Relaxed point defects in MgSb2Se4 (C2/m)

Each is one defect in a periodic cell, named by the atoms that it adds and removes. Nearby atoms may have rearranged, and its site needn't be the most stable one. Unless it was free, the lattice is the bulk crystal's, which may come from another functional.

Mg in place of one Se atom (Mg11Sb20Se39, charge -1, atomic moments summing to 0.5 μB), loosely relaxed in r2SCAN+rVV10:
70
Lattice="-6.6583 9.9255 -0.0055 -6.6583 -9.9255 -0.0055 -6.5451 0 14.1513" pbc="T T T"
Mg -6.736 -1.943 0.05
Se -4.864 -3.918 0.595
Se -11.594 -1.933 0.582
Se -4.884 0.05 0.593
Se -11.587 2.022 0.601
Se -4.91 3.995 0.556
Sb -2.951 -1.939 1.782
Sb -2.941 2.132 1.802
Sb -9.419 -3.867 1.86
Sb -9.359 0.033 1.92
Sb -9.464 4.06 1.929
Se -7.776 -9.851 2.452
Se -7.741 -5.903 2.451
Se -7.641 2.037 2.492
Se -7.742 6.049 2.457
Se -7.647 -1.974 2.578
Se -10.917 5.63 4.416
Se -11.03 -6.042 4.55
Se -10.95 -2.116 4.531
Se -10.896 1.856 4.535
Sb -4.848 -0.792 4.656
Mg -15.423 -0.13 4.809
Sb -12.624 3.94 5.225
Sb -12.73 -4.158 5.338
Sb -12.425 -0.106 5.302
Sb -6.046 1.72 5.345
Se -8.213 -4.104 6.294
Se -8.267 -0.037 6.362
Se -8.433 -8.105 6.462
Se -14.929 -2.07 6.486
Se -8.261 3.986 6.455
Mg -9.883 -2.126 7.029
Mg -10.078 5.929 6.985
Mg -9.969 -5.997 7.06
Mg -9.908 1.909 7.11
Se -5.207 -1.967 7.34
Mg -16.769 -0.082 7.61
Se -11.721 3.869 7.73
Se -11.718 -4.047 7.764
Se -11.658 -0.109 7.769
Se -5.135 1.964 7.861
Sb -7.149 -3.966 8.662
Sb -7.21 -0.126 8.735
Sb -13.839 1.926 8.849
Sb -13.853 -2.085 8.921
Sb -7.295 3.895 8.87
Se -8.922 -2.104 9.542
Se -8.824 -6.029 9.582
Se -8.918 1.893 9.638
Se -9.005 5.965 9.598
Se -15.449 -0.07 9.844
Se -5.594 0.071 11.63
Se -12.3 2.033 11.65
Se -12.227 -5.896 11.687
Se -12.264 -1.946 11.716
Se -12.308 6 11.663
Sb -10.543 4.035 12.249
Sb -10.464 -3.929 12.293
Sb -17.21 -1.936 12.289
Sb -10.49 0.053 12.267
Sb -17.149 2.043 12.333
Se -8.422 -1.879 13.501
Se -8.445 2.018 13.542
Se -15.077 -3.917 13.55
Se -15.069 0.035 13.593
Se -15.087 4.035 13.564
Mg -13.273 -5.931 14.14
Mg -6.582 0.065 14.09
Mg -13.305 2.053 14.131
Mg -13.3 6.038 14.138

Mg in place of one Se atom (Mg11Sb20Se39, charge -3, atomic moments summing to 0.5 μB), relaxed in r2SCAN+rVV10:
70
Lattice="-6.6583 9.9255 -0.0055 -6.6583 -9.9255 -0.0055 -6.5451 0 14.1513" pbc="T T T"
Mg -6.744 -5.908 -0.005
Mg -6.812 6.073 0
Mg -6.747 -1.933 0.064
Mg -6.76 2.07 0.058
Se -4.908 -3.895 0.635
Se -11.644 -1.906 0.584
Se -11.641 2.015 0.594
Se -4.933 4.04 0.601
Se -4.875 0.058 0.652
Sb -9.45 -3.846 1.863
Sb -9.408 0.072 1.918
Sb -2.914 2.144 1.897
Sb -9.445 4.04 1.917
Sb -3.094 -1.883 1.953
Se -7.837 -9.818 2.483
Se -7.728 -5.859 2.48
Se -7.77 6.037 2.488
Se -7.694 -1.93 2.594
Se -7.701 2.064 2.59
Sb -4.792 -1.539 4.375
Se -10.947 -5.715 4.468
Se -11.001 -2.054 4.508
Se -11.027 1.908 4.539
Se -10.873 5.57 4.546
Sb -4.98 1.443 4.632
Mg -2.35 -0.013 4.815
Sb -12.738 -4.044 5.3
Sb -12.531 -0.071 5.319
Sb -12.744 3.952 5.354
Se -8.258 -0.078 6.195
Se -8.193 -4.072 6.361
Se -8.226 3.931 6.376
Se -14.952 1.861 6.492
Se -8.474 7.96 6.575
Mg -9.954 -6.001 7.037
Mg -9.868 -2.027 6.993
Mg -9.871 1.871 7.014
Mg -10.027 5.827 7.127
Se -5.05 1.798 7.298
Se -11.707 -3.996 7.745
Se -11.699 -0.108 7.768
Se -11.73 3.833 7.795
Mg -10.145 9.706 7.807
Se -5.205 -2.192 7.852
Sb -7.204 -0.105 8.531
Sb -7.151 -3.927 8.759
Sb -7.23 3.789 8.76
Sb -13.796 -2.101 8.903
Sb -13.904 1.962 8.961
Se -8.893 -2.005 9.5
Se -8.939 1.895 9.54
Se -9.028 -6.133 9.596
Se -8.819 5.797 9.642
Se -15.408 -0.108 9.956
Se -5.612 0.087 11.583
Se -12.262 -5.861 11.703
Se -12.205 -1.913 11.737
Se -12.272 2.025 11.741
Se -12.301 6.002 11.687
Sb -17.25 -1.919 12.296
Sb -17.215 2.079 12.31
Sb -10.559 3.996 12.295
Sb -10.432 -3.863 12.358
Sb -10.335 0.002 12.374
Se -8.365 -1.877 13.265
Se -8.437 2.049 13.529
Se -15.067 -3.892 13.559
Se -15.061 0.056 13.622
Se -15.086 4.032 13.573
Mg -6.663 0.055 14.036

Mg in place of one Se atom (Mg11Sb20Se39, charge -5, atomic moments summing to 0.5 μB), relaxed in r2SCAN+rVV10:
70
Lattice="-6.6583 9.9255 -0.0055 -6.6583 -9.9255 -0.0055 -6.5451 0 14.1513" pbc="T T T"
Mg -6.72 -1.94 0.038
Mg -6.736 2.083 0.034
Mg -6.794 6.084 0.015
Se -4.9 -3.898 0.628
Se -11.643 -1.884 0.572
Se -4.823 0.101 0.57
Se -11.641 2.019 0.573
Se -4.916 4.034 0.642
Sb -9.396 -3.894 1.905
Sb -9.37 0.06 1.91
Sb -3.034 2.023 1.904
Sb -9.463 4.032 1.903
Sb -3.072 -1.877 1.974
Se -7.788 -9.846 2.425
Se -7.732 -5.89 2.486
Se -7.783 6.028 2.498
Se -7.632 -1.924 2.581
Se -7.687 2.065 2.584
Sb -4.804 1.392 4.177
Sb -4.668 -1.453 4.384
Se -10.888 -5.563 4.525
Se -11.026 -2.047 4.524
Se -11.047 1.873 4.509
Se -10.941 5.447 4.528
Mg -15.507 -0.05 4.805
Sb -12.759 -4.058 5.347
Sb -12.511 -0.093 5.332
Sb -12.771 3.893 5.352
Se -8.261 -0.112 6.168
Se -8.218 -4.102 6.423
Se -8.246 3.955 6.411
Se -8.528 -8.104 6.581
Se -8.543 7.96 6.633
Mg -9.877 -2.04 7.012
Mg -9.875 1.849 6.977
Mg -10.071 -5.989 7.116
Mg -10.097 5.825 7.121
Se -5.247 1.878 7.644
Se -11.761 -3.982 7.8
Mg -16.861 -0.083 7.84
Se -11.713 -0.096 7.774
Se -11.756 3.786 7.792
Se -5.177 -2.151 8.008
Sb -7.167 -0.067 8.501
Sb -7.183 -3.901 8.816
Sb -7.19 3.729 8.782
Sb -13.916 -2.133 8.983
Sb -13.933 1.956 8.975
Se -8.957 -2.055 9.501
Se -8.965 1.879 9.466
Se -8.938 5.844 9.649
Se -9.013 -6.126 9.655
Se -15.441 -0.082 10.012
Se -5.592 0.082 11.562
Se -12.231 -5.841 11.695
Se -12.193 -1.908 11.736
Se -12.216 2.062 11.713
Se -12.283 5.989 11.726
Sb -10.416 -3.802 12.338
Sb -17.262 -1.938 12.268
Sb -10.208 0.086 12.328
Sb -17.213 2.099 12.278
Sb -10.455 3.982 12.347
Se -8.321 -1.881 13.198
Se -8.317 2.042 13.154
Se -15.049 -3.899 13.574
Se -15.017 0.06 13.625
Se -15.058 4.031 13.575
Mg -6.669 0.075 13.994
Mg -13.319 -5.938 14.133

Mg in place of one Sb atom (Mg11Sb19Se40, charge -1), relaxed in r2SCAN+rVV10:
70
Lattice="-6.6583 9.9255 -0.0055 -6.6583 -9.9255 -0.0055 -6.5451 0 14.1513" pbc="T T T"
Mg -6.651 -5.947 0.004
Mg -6.652 -1.981 0.014
Mg -6.649 1.979 0.014
Mg -6.65 5.947 0.007
Mg -13.288 0 0.065
Se -4.822 -3.962 0.612
Se -11.471 -1.999 0.606
Se -4.826 -0.004 0.605
Se -11.473 1.996 0.607
Se -4.821 3.959 0.612
Sb -9.403 -3.956 1.877
Sb -2.686 -1.979 1.92
Sb -9.406 -0.004 1.878
Sb -2.689 1.98 1.92
Sb -9.402 3.957 1.877
Se -7.621 -5.94 2.481
Se -7.639 -1.98 2.486
Se -7.641 1.979 2.484
Se -7.619 5.941 2.483
Se -14.218 0.003 2.601
Se -10.949 -5.972 4.499
Se -11.119 -1.927 4.506
Se -4.31 0.002 4.527
Se -11.116 1.929 4.515
Se -10.94 5.976 4.513
Sb -12.621 -3.935 5.272
Sb -5.988 -1.994 5.323
Sb -5.989 2.001 5.321
Sb -12.615 3.94 5.269
Mg -12.766 0 5.39
Se -14.769 -1.916 6.3
Se -14.774 1.914 6.303
Se -8.231 -3.926 6.362
Se -8.222 -0.003 6.365
Se -8.235 3.924 6.361
Mg -9.892 -5.991 7.01
Mg -10.02 -1.951 7.004
Mg -16.577 0.002 7.049
Mg -10.021 1.952 7.012
Mg -9.892 5.995 7.017
Se -11.667 -3.989 7.732
Se -4.985 -1.974 7.749
Se -4.985 1.984 7.745
Se -11.671 3.997 7.732
Se -11.746 0 7.812
Sb -13.759 -1.941 8.748
Sb -13.762 1.938 8.749
Sb -7.257 -3.98 8.794
Sb -7.266 -0.004 8.813
Sb -7.257 3.972 8.793
Se -8.897 -5.973 9.528
Se -8.896 5.968 9.53
Se -8.946 -1.977 9.571
Se -15.494 -0.002 9.561
Se -8.943 1.977 9.577
Se -12.211 -5.949 11.682
Se -12.228 -1.991 11.686
Se -5.562 0 11.715
Se -12.227 1.988 11.686
Se -12.211 5.946 11.685
Sb -10.467 -3.975 12.31
Sb -17.113 -1.982 12.303
Sb -10.473 0 12.301
Sb -17.112 1.981 12.305
Sb -10.465 3.972 12.311
Se -15.024 -3.965 13.573
Se -8.332 -1.956 13.616
Se -15.031 0.002 13.574
Se -8.335 1.961 13.615
Se -15.022 3.967 13.574

Sb in place of one Mg atom (Mg19Sb41Se80, charge +1), relaxed in r2SCAN+rVV10:
140
Lattice="-13.3167 7.9404 -0.0109 6.7716 0 14.1622 13.3167 11.9107 0.0109" pbc="T T T"
Mg 0.001 3.97 0
Mg -6.659 5.957 -0.006
Mg 6.658 5.955 0.005
Mg -0.002 7.941 -0.001
Mg -6.659 9.926 -0.006
Mg 6.658 9.926 0.005
Mg -0.003 11.91 0.001
Mg 6.658 13.897 0.004
Mg -0.001 15.882 -0.001
Se 1.823 1.986 0.598
Se -4.839 3.967 0.591
Se 1.824 5.959 0.599
Se -4.837 7.941 0.598
Se 8.479 7.943 0.601
Se 1.824 9.927 0.607
Se -4.836 11.911 0.597
Se 8.478 11.911 0.589
Se 1.823 13.894 0.605
Se 1.824 17.863 0.597
Sb 3.927 3.968 1.849
Sb -2.738 5.958 1.846
Sb -9.391 7.943 1.837
Sb -2.735 9.925 1.846
Sb 10.582 9.925 1.85
Sb -2.737 13.893 1.847
Sb 10.581 13.896 1.849
Sb 3.926 7.929 1.852
Sb 3.926 11.913 1.864
Sb 3.925 15.892 1.851
Se -0.986 3.964 2.475
Se 5.681 5.949 2.479
Se -7.636 5.958 2.467
Se -0.983 7.936 2.473
Se -7.638 9.924 2.466
Se 5.687 9.918 2.487
Se -0.984 11.911 2.475
Se 12.336 11.909 2.482
Se 5.689 13.902 2.487
Se -0.984 15.884 2.476
Se 2.372 1.981 4.545
Se 8.923 11.905 4.469
Se 2.373 17.858 4.544
Se -4.331 3.962 4.561
Se 2.379 5.96 4.562
Se -4.305 7.935 4.557
Se 8.986 7.934 4.57
Se 2.353 9.92 4.565
Se -4.304 11.905 4.557
Se 2.375 13.879 4.561
Sb 0.684 3.99 5.301
Sb 7.317 5.932 5.337
Sb -6.001 5.977 5.325
Sb 0.66 7.945 5.322
Sb -5.998 9.926 5.315
Sb 7.252 9.873 5.324
Sb 0.658 11.901 5.324
Sb 14.022 11.91 5.304
Sb 7.249 13.944 5.329
Sb 0.687 15.859 5.306
Se 5.131 3.97 6.391
Se -1.525 5.968 6.374
Se -8.179 7.943 6.376
Se 5.129 7.945 6.396
Se 11.835 9.84 6.353
Se -1.522 9.925 6.383
Se 5.128 11.905 6.403
Se -1.522 13.883 6.375
Se 11.839 13.98 6.357
Se 5.119 15.872 6.393
Mg 3.396 1.987 7.073
Mg -3.273 4.017 7.076
Mg 3.385 5.957 7.08
Mg -3.273 7.948 7.076
Mg 10.043 7.899 7.085
Mg 3.374 9.927 7.088
Mg -3.272 11.908 7.075
Sb 10.043 11.913 7.083
Mg 3.382 13.882 7.09
Mg 3.389 17.883 7.071
Se 1.642 3.97 7.765
Se 8.295 5.947 7.788
Se -5.024 5.972 7.776
Se 1.639 7.944 7.771
Se 8.249 9.846 7.815
Se -5.024 9.93 7.768
Se 1.634 11.911 7.775
Se 14.959 11.919 7.77
Se 8.252 13.984 7.818
Se 1.652 15.894 7.767
Sb 6.111 3.969 8.839
Sb -0.546 5.982 8.825
Sb -7.204 7.955 8.827
Sb -0.548 9.93 8.835
Sb 12.837 9.883 8.843
Sb -0.544 13.878 8.825
Sb 12.835 13.952 8.847
Sb 6.087 7.925 8.86
Sb 6.066 11.915 8.869
Sb 6.084 15.905 8.855
Se 4.416 1.994 9.597
Se 4.392 5.955 9.598
Se -2.241 7.95 9.593
Se 11.102 7.952 9.599
Se 4.399 9.933 9.616
Se -2.241 11.92 9.594
Se 4.398 13.906 9.617
Se 11.1 15.89 9.601
Se 4.397 17.885 9.6
Se 11.163 11.921 9.7
Se 7.754 3.977 11.688
Se 1.09 5.963 11.683
Se -5.562 7.941 11.676
Se 7.757 7.947 11.686
Se 1.092 9.929 11.686
Se 14.398 9.921 11.685
Se 7.751 11.913 11.69
Se 1.091 13.894 11.683
Se 14.4 13.905 11.684
Se 7.754 15.879 11.685
Sb 2.845 3.983 12.31
Sb -3.809 5.959 12.303
Sb 9.509 5.953 12.316
Sb 2.844 7.944 12.314
Sb -3.811 9.927 12.304
Sb 9.506 9.926 12.323
Sb 2.845 11.909 12.312
Sb 16.16 11.91 12.307
Sb 9.505 13.897 12.321
Sb 2.846 15.871 12.309
Se 4.947 1.985 13.555
Se 4.947 5.953 13.563
Se -1.71 7.941 13.553
Se 11.61 7.945 13.571
Se 4.948 9.926 13.563
Se -1.709 11.912 13.553
Se 11.609 11.912 13.583
Se 4.947 13.9 13.564
Se 11.608 15.879 13.57
Se 4.947 17.869 13.556
Mg 6.774 0.002 14.16
